Relaxed structures from a DFT study of NH2N adsorbed on Mo/N-terminated β-Mo2N(001)

They can include metastable forms and reference structures, such as a clean host or a free molecule. Learned potentials proposed many of the starting structures, and made any amorphous part.

A slab (H2Mo72N38), relaxed in rev-vdW-DF2 with the first 72 atoms held:
112
Lattice="12.0037 0 0 -3.0009 9.0027 0 0 0 27.5" pbc="T T F"
Mo 1.511 1.5 6
Mo 7.512 1.5 6
Mo -1.49 4.501 6
Mo 4.511 4.501 6
Mo 1.51 7.502 6
Mo 7.512 7.502 6
N 0.01 0 6.094
N 6.012 0 6.094
N 3.011 3.001 6.094
N 9.013 3.001 6.094
N 0.01 6.002 6.094
N 6.012 6.002 6.094
Mo 4.511 1.5 6.189
Mo 10.513 1.5 6.189
Mo 1.511 4.501 6.189
Mo 7.512 4.501 6.189
Mo -1.49 7.502 6.189
Mo 4.511 7.502 6.189
Mo 3.011 0 7.997
Mo 9.013 0 7.997
Mo 0.01 3.001 7.997
Mo 6.012 3.001 7.997
Mo 3.011 6.002 7.997
Mo 9.013 6.002 7.997
N 1.511 1.5 8.091
N 7.512 1.5 8.091
N -1.49 4.501 8.091
N 4.511 4.501 8.091
N 1.51 7.502 8.091
N 7.512 7.502 8.091
Mo 0.01 0 8.185
Mo 6.012 0 8.185
Mo 3.011 3.001 8.185
Mo 9.013 3.001 8.185
Mo 0.01 6.002 8.185
Mo 6.012 6.002 8.185
Mo 4.511 1.5 9.993
Mo 10.513 1.5 9.993
Mo 1.511 4.501 9.993
Mo 7.512 4.501 9.993
Mo -1.49 7.502 9.993
Mo 4.511 7.502 9.993
N 3.011 0 10.088
N 9.013 0 10.088
N 0.01 3.001 10.088
N 6.012 3.001 10.088
N 3.011 6.002 10.088
N 9.013 6.002 10.088
Mo 1.511 1.5 10.182
Mo 7.512 1.5 10.182
Mo -1.49 4.501 10.182
Mo 4.511 4.501 10.182
Mo 1.51 7.502 10.182
Mo 7.512 7.502 10.182
Mo 0.01 0 11.99
Mo 6.012 0 11.99
Mo 3.011 3.001 11.99
Mo 9.013 3.001 11.99
Mo 0.01 6.002 11.99
Mo 6.012 6.002 11.99
N 4.511 1.5 12.084
N 10.513 1.5 12.084
N 1.511 4.501 12.084
N 7.512 4.501 12.084
N -1.49 7.502 12.084
N 4.511 7.502 12.084
Mo 3.011 0 12.178
Mo 9.013 0 12.178
Mo 0.01 3.001 12.178
Mo 6.012 3.001 12.178
Mo 3.011 6.002 12.178
Mo 9.013 6.002 12.178
N 0.004 0.013 14.062
N 3.027 2.995 14.074
N 9.014 3.005 14.063
N 0.003 6.015 14.073
N 6.012 5.997 14.058
N 3.022 8.986 14.054
Mo 1.517 1.519 14.168
Mo 7.525 1.492 14.153
Mo -1.48 4.511 14.174
Mo 1.483 4.473 14.167
Mo 4.523 4.487 14.162
Mo 1.493 7.514 14.166
Mo 7.51 7.506 14.159
Mo 4.589 7.567 14.238
Mo 4.511 1.491 14.259
Mo 10.505 1.5 14.276
Mo 7.51 4.504 14.267
Mo -1.471 7.52 14.259
Mo 3.032 0.03 16.004
Mo 6.033 0.021 16.049
Mo 9.019 -0.001 15.986
Mo 0.008 3.006 15.983
Mo 6.007 3.003 16
Mo 9.049 6.014 15.993
Mo 8.96 3.005 16.061
Mo 2.837 3.093 16.088
Mo 0.119 5.833 16.087
Mo 2.994 5.978 16.055
Mo 6.034 6.03 16.055
Mo -2.979 8.958 16.055
N 1.472 1.468 16.331
N 7.523 1.485 16.342
N 4.566 4.481 16.296
N 10.469 4.475 16.329
N 7.519 7.503 16.344
N 1.496 7.558 16.301
N 1.721 4.705 17.177
N 2.508 5.486 18.119
H 3.148 4.918 18.684
H 1.943 6.123 18.689

A slab (H2Mo72N38), relaxed in rev-vdW-DF2 with the first 72 atoms held:
112
Lattice="12.0037 0 0 -3.0009 9.0027 0 0 0 27.5" pbc="T T F"
Mo 1.511 1.5 6
Mo 7.512 1.5 6
Mo -1.49 4.501 6
Mo 4.511 4.501 6
Mo 1.51 7.502 6
Mo 7.512 7.502 6
N 0.01 0 6.094
N 6.012 0 6.094
N 3.011 3.001 6.094
N 9.013 3.001 6.094
N 0.01 6.002 6.094
N 6.012 6.002 6.094
Mo 4.511 1.5 6.189
Mo 10.513 1.5 6.189
Mo 1.511 4.501 6.189
Mo 7.512 4.501 6.189
Mo -1.49 7.502 6.189
Mo 4.511 7.502 6.189
Mo 3.011 0 7.997
Mo 9.013 0 7.997
Mo 0.01 3.001 7.997
Mo 6.012 3.001 7.997
Mo 3.011 6.002 7.997
Mo 9.013 6.002 7.997
N 1.511 1.5 8.091
N 7.512 1.5 8.091
N -1.49 4.501 8.091
N 4.511 4.501 8.091
N 1.51 7.502 8.091
N 7.512 7.502 8.091
Mo 0.01 0 8.185
Mo 6.012 0 8.185
Mo 3.011 3.001 8.185
Mo 9.013 3.001 8.185
Mo 0.01 6.002 8.185
Mo 6.012 6.002 8.185
Mo 4.511 1.5 9.993
Mo 10.513 1.5 9.993
Mo 1.511 4.501 9.993
Mo 7.512 4.501 9.993
Mo -1.49 7.502 9.993
Mo 4.511 7.502 9.993
N 3.011 0 10.088
N 9.013 0 10.088
N 0.01 3.001 10.088
N 6.012 3.001 10.088
N 3.011 6.002 10.088
N 9.013 6.002 10.088
Mo 1.511 1.5 10.182
Mo 7.512 1.5 10.182
Mo -1.49 4.501 10.182
Mo 4.511 4.501 10.182
Mo 1.51 7.502 10.182
Mo 7.512 7.502 10.182
Mo 0.01 0 11.99
Mo 6.012 0 11.99
Mo 3.011 3.001 11.99
Mo 9.013 3.001 11.99
Mo 0.01 6.002 11.99
Mo 6.012 6.002 11.99
N 4.511 1.5 12.084
N 10.513 1.5 12.084
N 1.511 4.501 12.084
N 7.512 4.501 12.084
N -1.49 7.502 12.084
N 4.511 7.502 12.084
Mo 3.011 0 12.178
Mo 9.013 0 12.178
Mo 0.01 3.001 12.178
Mo 6.012 3.001 12.178
Mo 3.011 6.002 12.178
Mo 9.013 6.002 12.178
N 6.028 5.979 14.033
N 6.007 0.005 14.08
N 3.004 3.008 14.057
N 9.012 2.993 14.067
N 0.01 6.001 14.052
Mo 1.515 7.517 14.133
Mo 7.514 7.48 14.142
N -2.989 8.998 14.055
Mo 1.486 1.517 14.152
Mo 7.47 1.5 14.184
Mo 1.432 4.432 14.223
Mo -1.498 4.501 14.162
Mo 4.524 4.506 14.173
Mo 4.539 7.504 14.212
Mo 4.52 1.511 14.267
Mo 10.53 1.511 14.262
Mo 7.493 4.492 14.275
Mo -1.485 7.5 14.259
Mo 9.062 0.044 15.931
Mo 2.999 0.014 15.979
Mo 0.002 3.012 15.989
Mo 3.002 2.998 16.049
Mo 5.993 2.958 16.009
Mo -0.009 5.965 16.048
Mo 9.003 6.012 15.985
Mo 3.015 6.066 16.037
Mo 0.056 0.002 16.053
Mo 9.011 3.026 16.062
Mo 5.955 6.071 16.094
Mo 3.183 8.855 16.149
N 1.414 7.534 16.242
N 1.494 1.533 16.338
N 7.542 1.514 16.348
N 4.516 4.478 16.311
N 10.498 4.5 16.344
N 7.53 7.522 16.285
N 3.726 7.29 17.468
N 5.022 6.877 17.999
H 5.499 7.67 18.457
H 4.843 6.169 18.724

A slab (H2Mo72N38), relaxed in rev-vdW-DF2 with the first 72 atoms held:
112
Lattice="12.0037 0 0 -3.0009 9.0027 0 0 0 27.5" pbc="T T F"
Mo 1.511 1.5 6
Mo 7.512 1.5 6
Mo -1.49 4.501 6
Mo 4.511 4.501 6
Mo 1.51 7.502 6
Mo 7.512 7.502 6
N 0.01 0 6.094
N 6.012 0 6.094
N 3.011 3.001 6.094
N 9.013 3.001 6.094
N 0.01 6.002 6.094
N 6.012 6.002 6.094
Mo 4.511 1.5 6.189
Mo 10.513 1.5 6.189
Mo 1.511 4.501 6.189
Mo 7.512 4.501 6.189
Mo -1.49 7.502 6.189
Mo 4.511 7.502 6.189
Mo 3.011 0 7.997
Mo 9.013 0 7.997
Mo 0.01 3.001 7.997
Mo 6.012 3.001 7.997
Mo 3.011 6.002 7.997
Mo 9.013 6.002 7.997
N 1.511 1.5 8.091
N 7.512 1.5 8.091
N -1.49 4.501 8.091
N 4.511 4.501 8.091
N 1.51 7.502 8.091
N 7.512 7.502 8.091
Mo 0.01 0 8.185
Mo 6.012 0 8.185
Mo 3.011 3.001 8.185
Mo 9.013 3.001 8.185
Mo 0.01 6.002 8.185
Mo 6.012 6.002 8.185
Mo 4.511 1.5 9.993
Mo 10.513 1.5 9.993
Mo 1.511 4.501 9.993
Mo 7.512 4.501 9.993
Mo -1.49 7.502 9.993
Mo 4.511 7.502 9.993
N 3.011 0 10.088
N 9.013 0 10.088
N 0.01 3.001 10.088
N 6.012 3.001 10.088
N 3.011 6.002 10.088
N 9.013 6.002 10.088
Mo 1.511 1.5 10.182
Mo 7.512 1.5 10.182
Mo -1.49 4.501 10.182
Mo 4.511 4.501 10.182
Mo 1.51 7.502 10.182
Mo 7.512 7.502 10.182
Mo 0.01 0 11.99
Mo 6.012 0 11.99
Mo 3.011 3.001 11.99
Mo 9.013 3.001 11.99
Mo 0.01 6.002 11.99
Mo 6.012 6.002 11.99
N 4.511 1.5 12.084
N 10.513 1.5 12.084
N 1.511 4.501 12.084
N 7.512 4.501 12.084
N -1.49 7.502 12.084
N 4.511 7.502 12.084
Mo 3.011 0 12.178
Mo 9.013 0 12.178
Mo 0.01 3.001 12.178
Mo 6.012 3.001 12.178
Mo 3.011 6.002 12.178
Mo 9.013 6.002 12.178
N 3.025 8.989 14.039
N 0.01 0.002 14.057
N 2.996 3.015 14.057
N 9.016 2.99 14.062
N 0.005 6.014 14.062
N 6.029 5.985 14.054
Mo 1.506 1.506 14.161
Mo 4.521 1.491 14.187
Mo 7.503 1.488 14.183
Mo -1.499 4.51 14.159
Mo 4.516 4.489 14.161
Mo 7.561 4.53 14.249
Mo 1.51 7.525 14.179
Mo 7.524 7.494 14.156
Mo 10.511 1.494 14.278
Mo 1.519 4.508 14.264
Mo -1.529 7.464 14.252
Mo 4.524 7.477 14.261
Mo 3.096 0.134 16.044
Mo 5.888 2.904 16.047
Mo 0.005 3.021 15.995
Mo 3.028 6.034 15.994
Mo 6.024 5.984 16.049
Mo 9.016 6.001 15.994
Mo 5.995 8.976 15.993
Mo 5.899 0.1 16.128
Mo 3.089 2.927 16.07
Mo 9.021 3.009 16.062
Mo 0.006 5.99 16.06
Mo -2.981 8.985 16.056
N 1.451 1.525 16.306
N 7.564 1.497 16.318
N -1.502 4.514 16.344
N 4.5 4.545 16.312
N 1.488 7.465 16.322
N 7.52 7.487 16.334
N 4.608 1.407 17.19
N 5.327 0.68 18.224
H 4.714 0.092 18.801
H 5.923 1.287 18.8

A slab (H2Mo72N38), relaxed in rev-vdW-DF2 with the first 72 atoms held:
112
Lattice="12.0037 0 0 -3.0009 9.0027 0 0 0 27.5" pbc="T T F"
Mo 1.511 1.5 6
Mo 7.512 1.5 6
Mo -1.49 4.501 6
Mo 4.511 4.501 6
Mo 1.51 7.502 6
Mo 7.512 7.502 6
N 0.01 0 6.094
N 6.012 0 6.094
N 3.011 3.001 6.094
N 9.013 3.001 6.094
N 0.01 6.002 6.094
N 6.012 6.002 6.094
Mo 4.511 1.5 6.189
Mo 10.513 1.5 6.189
Mo 1.511 4.501 6.189
Mo 7.512 4.501 6.189
Mo -1.49 7.502 6.189
Mo 4.511 7.502 6.189
Mo 3.011 0 7.997
Mo 9.013 0 7.997
Mo 0.01 3.001 7.997
Mo 6.012 3.001 7.997
Mo 3.011 6.002 7.997
Mo 9.013 6.002 7.997
N 1.511 1.5 8.091
N 7.512 1.5 8.091
N -1.49 4.501 8.091
N 4.511 4.501 8.091
N 1.51 7.502 8.091
N 7.512 7.502 8.091
Mo 0.01 0 8.185
Mo 6.012 0 8.185
Mo 3.011 3.001 8.185
Mo 9.013 3.001 8.185
Mo 0.01 6.002 8.185
Mo 6.012 6.002 8.185
Mo 4.511 1.5 9.993
Mo 10.513 1.5 9.993
Mo 1.511 4.501 9.993
Mo 7.512 4.501 9.993
Mo -1.49 7.502 9.993
Mo 4.511 7.502 9.993
N 3.011 0 10.088
N 9.013 0 10.088
N 0.01 3.001 10.088
N 6.012 3.001 10.088
N 3.011 6.002 10.088
N 9.013 6.002 10.088
Mo 1.511 1.5 10.182
Mo 7.512 1.5 10.182
Mo -1.49 4.501 10.182
Mo 4.511 4.501 10.182
Mo 1.51 7.502 10.182
Mo 7.512 7.502 10.182
Mo 0.01 0 11.99
Mo 6.012 0 11.99
Mo 3.011 3.001 11.99
Mo 9.013 3.001 11.99
Mo 0.01 6.002 11.99
Mo 6.012 6.002 11.99
N 4.511 1.5 12.084
N 10.513 1.5 12.084
N 1.511 4.501 12.084
N 7.512 4.501 12.084
N -1.49 7.502 12.084
N 4.511 7.502 12.084
Mo 3.011 0 12.178
Mo 9.013 0 12.178
Mo 0.01 3.001 12.178
Mo 6.012 3.001 12.178
Mo 3.011 6.002 12.178
Mo 9.013 6.002 12.178
N 5.997 0.013 14.039
N 2.993 3.018 14.054
N 9.017 2.988 14.062
N 0.006 6.013 14.062
N 6.026 5.988 14.057
N -2.991 9.001 14.056
Mo 1.498 1.509 14.156
Mo 7.512 1.478 14.179
Mo -1.482 4.493 14.159
Mo 1.461 4.472 14.249
Mo 4.507 4.513 14.161
Mo 1.519 7.514 14.183
Mo 4.502 7.512 14.187
Mo 7.518 7.496 14.161
Mo 4.498 1.525 14.261
Mo 10.551 1.539 14.252
Mo 7.503 4.495 14.264
Mo -1.488 7.509 14.278
Mo 3.028 0.028 15.993
Mo 0.006 3.001 15.994
Mo 2.999 3.019 16.049
Mo 5.994 2.969 15.994
Mo 9.018 5.982 15.995
Mo 3.135 6.099 16.047
Mo 5.926 8.868 16.043
Mo 0 0.018 16.056
Mo 9.016 3.013 16.06
Mo 0.001 5.995 16.062
Mo 5.933 6.075 16.07
Mo 3.122 8.903 16.128
N 1.502 1.516 16.333
N 7.534 1.537 16.321
N -1.48 4.489 16.343
N 4.523 4.458 16.312
N 1.458 7.506 16.318
N 7.571 7.477 16.306
N 4.413 7.597 17.191
N 3.693 8.325 18.225
H 3.097 7.719 18.8
H 4.306 8.913 18.8

A slab (H2Mo72N38), relaxed in rev-vdW-DF2 with the first 72 atoms held:
112
Lattice="12.0037 0 0 -3.0009 9.0027 0 0 0 27.5" pbc="T T F"
Mo 1.511 1.5 6
Mo 7.512 1.5 6
Mo -1.49 4.501 6
Mo 4.511 4.501 6
Mo 1.51 7.502 6
Mo 7.512 7.502 6
N 0.01 0 6.094
N 6.012 0 6.094
N 3.011 3.001 6.094
N 9.013 3.001 6.094
N 0.01 6.002 6.094
N 6.012 6.002 6.094
Mo 4.511 1.5 6.189
Mo 10.513 1.5 6.189
Mo 1.511 4.501 6.189
Mo 7.512 4.501 6.189
Mo -1.49 7.502 6.189
Mo 4.511 7.502 6.189
Mo 3.011 0 7.997
Mo 9.013 0 7.997
Mo 0.01 3.001 7.997
Mo 6.012 3.001 7.997
Mo 3.011 6.002 7.997
Mo 9.013 6.002 7.997
N 1.511 1.5 8.091
N 7.512 1.5 8.091
N -1.49 4.501 8.091
N 4.511 4.501 8.091
N 1.51 7.502 8.091
N 7.512 7.502 8.091
Mo 0.01 0 8.185
Mo 6.012 0 8.185
Mo 3.011 3.001 8.185
Mo 9.013 3.001 8.185
Mo 0.01 6.002 8.185
Mo 6.012 6.002 8.185
Mo 4.511 1.5 9.993
Mo 10.513 1.5 9.993
Mo 1.511 4.501 9.993
Mo 7.512 4.501 9.993
Mo -1.49 7.502 9.993
Mo 4.511 7.502 9.993
N 3.011 0 10.088
N 9.013 0 10.088
N 0.01 3.001 10.088
N 6.012 3.001 10.088
N 3.011 6.002 10.088
N 9.013 6.002 10.088
Mo 1.511 1.5 10.182
Mo 7.512 1.5 10.182
Mo -1.49 4.501 10.182
Mo 4.511 4.501 10.182
Mo 1.51 7.502 10.182
Mo 7.512 7.502 10.182
Mo 0.01 0 11.99
Mo 6.012 0 11.99
Mo 3.011 3.001 11.99
Mo 9.013 3.001 11.99
Mo 0.01 6.002 11.99
Mo 6.012 6.002 11.99
N 4.511 1.5 12.084
N 10.513 1.5 12.084
N 1.511 4.501 12.084
N 7.512 4.501 12.084
N -1.49 7.502 12.084
N 4.511 7.502 12.084
Mo 3.011 0 12.178
Mo 9.013 0 12.178
Mo 0.01 3.001 12.178
Mo 6.012 3.001 12.178
Mo 3.011 6.002 12.178
Mo 9.013 6.002 12.178
N 3.015 3.007 14.045
N -0.003 6.004 14.04
N -0.005 0.019 14.054
N 9.009 3.004 14.063
N 6.011 5.999 14.065
N 3.015 8.987 14.061
Mo 1.479 1.524 14.155
Mo 4.525 1.481 14.245
Mo 7.515 1.502 14.158
Mo -1.498 4.533 14.179
Mo 1.511 4.482 14.229
Mo 4.485 4.54 14.183
Mo -1.507 7.51 14.236
Mo 1.518 7.472 14.163
Mo 4.553 7.533 14.25
Mo 7.496 7.518 14.155
Mo 10.493 1.486 14.267
Mo 7.528 4.51 14.275
Mo 2.999 0 15.978
Mo 3.107 2.905 16.025
Mo 6.025 2.985 15.988
Mo 0.092 3.083 16.03
Mo 9.014 6.028 15.997
Mo -2.96 8.98 16.048
Mo 6.002 8.994 15.993
Mo 6.053 0.008 16.062
Mo 9.015 2.997 16.061
Mo 0.088 5.963 16.105
Mo 6.005 5.989 16.065
Mo 2.843 5.856 16.163
N 1.511 1.498 16.315
N 7.534 1.508 16.346
N 4.533 4.476 16.342
N 10.476 4.528 16.321
N 7.5 7.516 16.331
N 1.513 7.6 16.282
N 1.341 5.249 17.524
N 0.906 3.938 17.992
H 1.68 3.419 18.438
H 0.188 4.091 18.714
